Relaxed crystal structures

Sr2SiO4 (P21/c), relaxed in HSE06:
{"group": "P2_1/n", "cell": {"a": 5.695, "b": 7.087, "c": 9.763, "beta": 93.4}, "sites": [["Sr", "4e", 0.2642, 0.3407, 0.5752], ["Sr", "4e", 0.2746, -0.0014, 0.3022], ["Si", "4e", 0.2408, 0.7792, 0.5815], ["O", "4e", 0.281, 0.0036, 0.5677], ["O", "4e", 0.1801, 0.6809, 0.4306], ["O", "4e", 0.4849, 0.6766, 0.6401], ["O", "4e", 0.0259, 0.7356, 0.6802]]}

SrHPO4 (P-1), relaxed in HSE06:
{"group": "P-1", "cell": {"a": 7.318, "b": 6.836, "c": 7.268, "alpha": 95.3, "beta": 105.24, "gamma": 88.18}, "sites": [["Sr", "2i", 0.2856, 0.4666, 0.2481], ["Sr", "2i", 0.1496, 0.8451, 0.7011], ["P", "2i", 0.2116, 0.3738, 0.7181], ["P", "2i", 0.3009, 0.9678, 0.2231], ["O", "2i", 0.3429, 0.3224, 0.9226], ["O", "2i", 0.3348, 0.486, 0.6224], ["O", "2i", 0.1338, 0.1855, 0.6024], ["O", "2i", 0.0586, 0.507, 0.7692], ["O", "2i", 0.327, 0.8348, 0.0514], ["O", "2i", 0.4829, 0.1077, 0.292], ["O", "2i", 0.1366, 0.1093, 0.18], ["O", "2i", 0.3032, 0.8371, 0.3843], ["H", "2i", 0.4669, 0.2532, 0.9256], ["H", "2i", 0.5521, 0.1215, 0.4343]]}

SrBe(PO4)(OH) (P21/c), relaxed in HSE06:
{"group": "P2_1/a", "cell": {"a": 9.832, "b": 8.119, "c": 5.173, "beta": 92.13}, "sites": [["Sr", "4e", 0.3306, 0.1389, 0.9995], ["P", "4e", 0.0829, 0.2547, 0.4819], ["Be", "4e", 0.3344, 0.4144, 0.5312], ["O", "4e", 0.0454, 0.3738, 0.261], ["O", "4e", 0.458, 0.2918, 0.6358], ["O", "4e", 0.1918, 0.3365, 0.6672], ["O", "4e", 0.1478, 0.1005, 0.3616], ["O", "4e", 0.311, 0.4085, 0.223], ["H", "4e", 0.214, 0.3845, 0.2107]]}

SrBe(PO4)(OH) (P21/c), relaxed in HSE06:
{"group": "P2_1/a", "cell": {"a": 9.916, "b": 7.87, "c": 5.081, "beta": 90.57}, "sites": [["Sr", "4e", 0.329, 0.1153, 0.9922], ["P", "4e", 0.0854, 0.2631, 0.4679], ["Be", "4e", 0.3417, 0.4102, 0.5313], ["O", "4e", 0.0454, 0.3874, 0.2537], ["O", "4e", 0.4646, 0.286, 0.6425], ["O", "4e", 0.1987, 0.3359, 0.6492], ["O", "4e", 0.1406, 0.099, 0.3381], ["O", "4e", 0.3407, 0.414, 0.2163], ["H", "4e", 0.4278, 0.4548, 0.1646]]}

Sr4Be4(PO4)4(OH)3F (P1), relaxed in HSE06:
{"group": "P1", "cell": {"a": 9.9, "b": 7.875, "c": 5.062, "alpha": 89.8, "beta": 90.63, "gamma": 90.01}, "sites": [["Sr", "1a", 0.329, 0.1153, 0.9922], ["Sr", "1a", 0.6704, 0.8852, 0.0084], ["Sr", "1a", 0.1728, 0.6171, 0.0106], ["Sr", "1a", 0.8284, 0.3861, 0.995], ["Be", "1a", 0.3402, 0.4093, 0.5339], ["Be", "1a", 0.657, 0.5903, 0.4729], ["Be", "1a", 0.1578, 0.9126, 0.4689], ["Be", "1a", 0.8404, 0.0899, 0.534], ["P", "1a", 0.0842, 0.2649, 0.4735], ["P", "1a", 0.9151, 0.738, 0.5349], ["P", "1a", 0.4136, 0.764, 0.5298], ["P", "1a", 0.5851, 0.2384, 0.465], ["O", "1a", 0.0449, 0.3912, 0.2605], ["O", "1a", 0.9566, 0.6139, 0.7498], ["O", "1a", 0.4511, 0.8848, 0.7503], ["O", "1a", 0.5455, 0.1163, 0.2475], ["O", "1a", 0.4619, 0.2855, 0.6353], ["O", "1a", 0.5359, 0.7171, 0.3597], ["O", "1a", 0.0354, 0.7878, 0.3579], ["O", "1a", 0.963, 0.2147, 0.6467], ["O", "1a", 0.1976, 0.3353, 0.6589], ["O", "1a", 0.801, 0.6658, 0.3551], ["O", "1a", 0.3013, 0.8401, 0.347], ["O", "1a", 0.6959, 0.1615, 0.6503], ["O", "1a", 0.14, 0.1021, 0.3408], ["O", "1a", 0.8605, 0.9018, 0.6661], ["O", "1a", 0.3545, 0.5987, 0.6506], ["O", "1a", 0.6437, 0.4023, 0.3431], ["F", "1a", 0.3308, 0.4067, 0.2269], ["O", "1a", 0.6579, 0.5869, 0.7892], ["O", "1a", 0.1591, 0.9146, 0.7853], ["O", "1a", 0.8403, 0.0868, 0.2183], ["H", "1a", 0.5728, 0.5447, 0.8519], ["H", "1a", 0.0712, 0.954, 0.8362], ["H", "1a", 0.9276, 0.0459, 0.1669]]}

Sr2Be(SO4)(OH)2F2 (C2), relaxed in HSE06:
{"group": "I2", "cell": {"a": 7.295, "b": 6.372, "c": 7.404, "beta": 86.72}, "sites": [["Sr", "2a", 0, 0.5, 0], ["Sr", "2b", 0, 0.2558, 0.5], ["S", "2a", 0, -0.0026, 0], ["Be", "2b", 0, 0.7506, 0.5], ["O", "4c", 0.0287, 0.1356, 0.1565], ["O", "4c", 0.8386, 0.8616, 0.0349], ["O", "4c", 0.0574, 0.5996, 0.328], ["H", "4c", 0.1896, 0.608, 0.3195], ["F", "4c", 0.1665, 0.9093, 0.5237]]}

Sr2Be(SO4)(OH)2F2 (C2), relaxed in HSEsol:
{"group": "I2", "cell": {"a": 7.193, "b": 6.312, "c": 7.294, "beta": 86.38}, "sites": [["Sr", "2a", 0, 0.5, 0], ["Sr", "2b", 0, 0.256, 0.5], ["S", "2a", 0, -0.0032, 0], ["Be", "2b", 0, 0.7506, 0.5], ["O", "4c", 0.0321, 0.136, 0.1575], ["O", "4c", 0.8372, 0.8607, 0.0391], ["O", "4c", 0.0613, 0.5994, 0.3267], ["H", "4c", 0.1959, 0.609, 0.3189], ["F", "4c", 0.1671, 0.9102, 0.5258]]}

SrHPO4 (P212121), relaxed in HSE06:
{"group": "P2_12_12_1", "cell": {"a": 7.299, "b": 7.243, "c": 6.433}, "sites": [["Sr", "4a", 0.9184, 0.8381, 0.6267], ["P", "4a", -0.0814, 0.7842, 0.1186], ["O", "4a", 0.101, 0.8378, 0.2519], ["O", "4a", 0.7957, 0.6975, 0.2846], ["O", "4a", -0.0325, 0.6469, 0.9503], ["O", "4a", 0.8572, 0.9644, 1.0205], ["H", "4a", 0.1423, 0.9655, 0.2219]]}

SrSO4 (P212121), relaxed in HSE06:
{"group": "P2_12_12_1", "cell": {"a": 7.041, "b": 7.76, "c": 6.331}, "sites": [["Sr", "4a", 0.8964, 0.8499, 0.6352], ["S", "4a", -0.0978, 0.7639, 0.14], ["O", "4a", 0.0704, 0.7805, 0.2763], ["O", "4a", 0.7402, 0.7307, 0.2834], ["O", "4a", -0.074, 0.6288, 0.9808], ["O", "4a", 0.867, 0.9285, 1.0263]]}

SrHPO4 (P1), relaxed in HSE06:
{"group": "P1", "cell": {"a": 7.224, "b": 6.873, "c": 7.291, "alpha": 95.15, "beta": 104.99, "gamma": 88.44}, "sites": [["Sr", "1a", 0.2947, 0.44, 0.268], ["Sr", "1a", 0.7162, 0.531, 0.7571], ["Sr", "1a", 0.2022, 0.8244, 0.6907], ["Sr", "1a", 0.8443, 0.1431, 0.3339], ["P", "1a", 0.2193, 0.3613, 0.7317], ["P", "1a", 0.7987, 0.6094, 0.3053], ["P", "1a", 0.296, 0.935, 0.228], ["P", "1a", 0.705, 0.0336, 0.8003], ["O", "1a", 0.3439, 0.3094, 0.9379], ["O", "1a", 0.6813, 0.6657, 0.098], ["O", "1a", 0.3513, 0.471, 0.6418], ["O", "1a", 0.6638, 0.4936, 0.3867], ["O", "1a", 0.1456, 0.1737, 0.6132], ["O", "1a", 0.8696, 0.7955, 0.4277], ["O", "1a", 0.0632, 0.497, 0.7735], ["O", "1a", 0.9568, 0.4748, 0.2664], ["O", "1a", 0.3437, 0.8267, 0.0548], ["O", "1a", 0.6834, 0.1666, 0.9735], ["O", "1a", 0.4675, 0.088, 0.3182], ["O", "1a", 0.5642, 0.8673, 0.7427], ["O", "1a", 0.1209, 0.0691, 0.1735], ["O", "1a", 0.9119, 0.9333, 0.8566], ["O", "1a", 0.2825, 0.7965, 0.3725], ["O", "1a", 0.6978, 0.1605, 0.6362], ["H", "1a", 0.4735, 0.2465, 0.9452], ["H", "1a", 0.5554, 0.7355, 0.0884], ["H", "1a", 0.5332, 0.0942, 0.4587], ["H", "1a", 0.9945, 0.9922, 0.9832]]}

SrB2O4 (P21/c), relaxed in HSE06:
{"group": "P2_1/c", "cell": {"a": 5.377, "b": 11.341, "c": 4.887, "beta": 108.65}, "sites": [["Sr", "4e", 0.1891, 0.1042, 0.3298], ["B", "4e", 0.2711, 0.7294, 0.7981], ["B", "4e", 0.4611, 0.5843, 0.5492], ["O", "4e", 0.1113, 0.7382, 0.9942], ["O", "4e", 0.2925, 0.0113, 0.8636], ["O", "4e", 0.3678, 0.609, 0.7911], ["O", "4e", 0.4958, 0.6894, 0.4033]]}

SrHPO4 (P212121), relaxed in HSE06:
{"group": "P2_12_12_1", "cell": {"a": 8.297, "b": 6.151, "c": 6.966}, "sites": [["Sr", "4a", 0.149, 0.1592, 0.3551], ["P", "4a", 0.0037, 0.1359, 0.9217], ["O", "4a", 0.8466, 0.0889, 0.8166], ["O", "4a", 0.1411, 0.1847, 0.7647], ["O", "4a", 0.0677, -0.0647, 0.027], ["O", "4a", -0.0062, 0.3271, 0.0571], ["H", "4a", 0.1556, 0.3469, 0.7456]]}

SrHPO4 (P-1), relaxed in HSE06:
{"group": "P-1", "cell": {"a": 4.463, "b": 5.625, "c": 7.165, "alpha": 92.27, "beta": 107.73, "gamma": 80.38}, "sites": [["Sr", "2i", 0.334, 0.2441, 0.6997], ["P", "2i", 0.1223, 0.2473, 0.2231], ["O", "2i", 0.3283, 0.157, 0.0907], ["O", "2i", 0.7735, 0.3456, 0.0902], ["O", "2i", 0.2261, 0.4615, 0.3486], ["O", "2i", 0.125, 0.035, 0.3501], ["H", "2i", 0.5893, 0.2584, 0.1017]]}
